Relaxed surfaces of ThNSmF4 (R-3m)

Miller indices refer to the conventional cell with roughly a = 4.0 Å, c = 41.0 Å. A slab's termination, or an adsorbate's site, needn't be the most stable one. Unless it was free, the lattice is the bulk crystal's, which may come from another functional.

A (0001) slab (16 F, 4 N, 4 Sm and 4 Th atoms), relaxed in PBEsol with the first 10 atoms held:
28
Lattice="3.9742 0 0 0 6.8835 0 0 0 28.1777" pbc="T T F"
Sm 0 0 12.518
F 0 2.295 12.511
Sm 1.987 3.442 12.518
F 1.987 5.736 12.511
F 1.987 1.147 13.678
F 0 4.589 13.678
F 0 0 14.934
F 1.987 3.442 14.934
Th 1.987 1.147 16.19
Th 0 4.589 16.19
F 1.862 4.056 7.73
F 3.606 6.619 7.844
F 0 2.278 8.514
Sm 3.823 4.583 8.876
Sm 2.014 1.073 9.102
F 1.849 5.762 9.545
F 3.94 0.363 10.226
F 2.075 3.211 10.154
F 3.967 4.622 11.206
F 1.959 1.099 11.374
N 0 2.295 16.762
N 1.987 5.735 16.762
N 1.987 1.147 18.515
N 0 4.589 18.515
Th 0 2.294 19.09
Th 1.987 5.736 19.09
F 0 0 20.242
F 1.987 3.442 20.242

A (01-12) slab (24 F, 6 N, 6 Sm and 6 Th atoms), relaxed in PBEsol with the first 16 atoms held:
42
Lattice="3.9742 0 0 0 14.0032 0 0 0 26.3846" pbc="T T F"
F 1.987 4.131 11.205
F 1.987 7.616 11.784
F 0 1.552 11.94
Sm 0 3.936 12.336
N 1.987 11.799 12.479
F 0 6.216 12.715
Th 1.987 0.126 12.866
F 0 8.58 13.107
F 1.987 2.603 13.277
Th 0 11.058 13.519
F 1.987 4.968 13.67
N 0 13.388 13.906
Sm 1.987 7.248 14.049
F 1.987 9.631 14.445
F 0 3.567 14.6
F 0 7.053 15.179
F 0 4.608 7.815
F 1.987 2.07 8.456
Sm 1.987 4.45 8.984
F 1.987 6.711 9.239
N 0 12.476 9.248
Th 0 0.672 9.549
F 1.987 9.142 9.724
F 0 3.134 9.95
Th 1.987 11.648 10.114
F 0 5.531 10.313
N 1.987 0.032 10.538
Sm 0 7.823 10.609
F 0 10.167 11.05
F 1.987 1.017 15.335
Sm 1.987 3.36 15.775
N 0 11.151 15.847
F 1.987 5.653 16.072
Th 0 13.538 16.271
F 1.987 8.05 16.435
F 0 2.041 16.66
Th 1.987 10.511 16.836
F 0 4.472 17.145
N 1.987 12.71 17.137
Sm 0 6.733 17.401
F 0 9.114 17.929
F 1.987 6.575 18.57

A (01-15) slab (32 F, 8 N, 8 Sm and 8 Th atoms), relaxed in PBEsol with the first 22 atoms held:
56
Lattice="3.9742 0 0 1.9871 14.9576 0 0 0 27.687" pbc="T T F"
F 1.987 13.545 11.577
F 3.974 10.867 11.707
Sm 1.987 2.297 11.875
Th 3.974 6.129 12.224
Th 1.987 9.268 12.285
Sm 3.974 13.099 12.633
F 1.987 4.529 12.802
F 3.974 1.851 12.932
N 3.974 8.31 13.129
F 1.987 11.587 13.248
F 1.987 0.276 13.52
F 1.987 13.801 14.167
F 1.987 2.489 14.439
N 3.974 5.766 14.558
F 3.974 12.225 14.755
F 1.987 9.547 14.885
Sm 3.974 0.978 15.054
Th 1.987 4.809 15.402
Th 3.974 7.948 15.463
Sm 1.987 11.779 15.812
F 3.974 3.209 15.98
F 1.987 0.531 16.11
F 1.987 4.328 7.715
F 3.974 1.482 7.948
F 3.974 14.497 8.287
N 3.974 8.578 8.367
F 1.987 12.132 8.457
Sm 3.974 3.523 8.747
Th 1.987 7.607 9.013
Th 3.974 10.659 9.196
F 3.974 5.83 9.347
Sm 1.987 14.49 9.364
F 1.987 3.113 9.795
N 1.987 9.717 10.005
F 3.974 12.835 10.189
F 3.974 1.641 10.43
F 1.987 0.196 10.923
F 3.974 3.897 11.207
N 1.987 7.093 11.33
N 1.987 6.984 16.357
F 3.974 10.18 16.48
F 1.987 13.88 16.764
F 3.974 12.436 17.257
F 3.974 1.242 17.498
N 1.987 4.36 17.682
F 1.987 10.964 17.892
F 3.974 8.246 18.34
Sm 3.974 14.544 18.323
Th 3.974 3.417 18.491
Th 1.987 6.469 18.674
Sm 3.974 10.553 18.94
F 1.987 1.944 19.23
N 3.974 5.499 19.32
F 1.987 14.537 19.4
F 3.974 12.594 19.739
F 1.987 9.748 19.972

A (01-18) slab (32 F, 8 N, 8 Sm and 8 Th atoms), relaxed in PBEsol with the first 23 atoms held:
56
Lattice="3.9742 0 0 0 16.585 0 0 0 27.8827" pbc="T T F"
F 0 7.42 11.723
F 0 11.732 11.833
Th 1.987 5.739 11.984
F 1.987 10.074 12.109
N 0 4.638 12.629
F 1.987 15.259 12.799
Sm 0 9.433 13.06
Sm 0 13.657 13.112
F 1.987 7.831 13.374
N 0 1.867 13.543
F 1.987 13.016 14.064
Th 1.987 0.766 14.189
F 0 11.358 14.339
F 0 15.67 14.45
F 1.987 5.515 14.59
F 1.987 9.828 14.7
Th 0 3.835 14.851
F 0 8.169 14.975
N 1.987 2.733 15.496
F 0 13.354 15.666
Sm 1.987 7.528 15.927
Sm 1.987 11.753 15.979
F 0 5.927 16.24
N 0 5.824 7.994
Th 1.987 4.734 8.493
F 0 3.082 8.794
F 1.987 9.285 8.761
F 0 11.641 9.079
F 1.987 13.576 9.051
Th 0 7.693 9.204
F 0 16.361 9.384
N 1.987 6.617 9.829
Sm 1.987 11.382 10.118
Sm 1.987 15.389 10.246
F 0 9.641 10.596
N 1.987 3.82 10.682
F 0 14.874 11.247
F 1.987 0.984 11.319
Th 0 2.724 11.265
F 1.987 13.264 11.514
N 1.987 16.56 16.331
F 0 10.892 16.793
Th 0 15.48 16.971
F 1.987 9.301 17.315
F 1.987 14.055 17.39
F 0 7.875 17.488
F 0 3.623 17.589
Th 1.987 1.854 17.7
F 1.987 6.323 17.824
N 0 0.781 18.163
F 1.987 11.549 18.279
Sm 0 5.71 18.729
Sm 0 9.724 18.798
F 1.987 4.591 19.499
F 0 7.528 19.931
F 1.987 9.612 19.935

A (10-14) slab (32 F, 8 N, 8 Sm and 8 Th atoms), relaxed in PBEsol:
56
Lattice="3.9742 0 0 0 14.5563 0 0 0 29.0125" pbc="T T F"
F 0 0.946 8.061
F 1.987 3.001 8.32
Th 0 13.186 8.783
F 0 5.255 8.964
F 1.987 8.443 8.993
N 0 11.1 9.423
Sm 0 2.737 9.45
Sm 1.987 6.431 9.816
N 1.987 13.05 9.793
F 0 0.281 10.522
F 1.987 4.236 10.495
Th 1.987 10.627 10.479
F 1.987 1.83 10.7
F 0 7.104 10.674
F 1.987 8.388 11.661
F 0 3.189 11.795
Th 1.987 14.195 11.918
F 0 9.877 12.044
F 1.987 6.064 12.095
N 1.987 11.924 12.557
Sm 1.987 3.808 12.827
Sm 0 7.623 12.92
N 0 13.99 13.18
F 0 5.329 13.414
F 1.987 1.566 13.585
Th 0 11.732 13.808
F 1.987 7.689 14.096
F 0 3.09 14.409
F 0 9.296 14.604
F 1.987 4.697 14.917
Th 0 0.654 15.205
F 1.987 10.82 15.427
F 0 7.057 15.599
N 0 12.952 15.833
Sm 0 4.763 16.093
Sm 1.987 8.579 16.185
N 1.987 0.462 16.456
F 1.987 6.323 16.918
F 0 2.509 16.969
Th 1.987 12.748 17.094
F 0 9.197 17.218
F 1.987 3.998 17.351
F 0 5.283 18.339
F 1.987 10.556 18.312
Th 1.987 1.759 18.533
F 1.987 8.15 18.518
F 0 12.105 18.49
Sm 1.987 5.956 19.197
N 1.987 13.892 19.22
N 0 1.286 19.59
Sm 0 9.649 19.562
F 1.987 3.943 20.02
F 0 7.132 20.048
Th 0 13.756 20.23
F 1.987 9.385 20.692
F 0 11.44 20.951
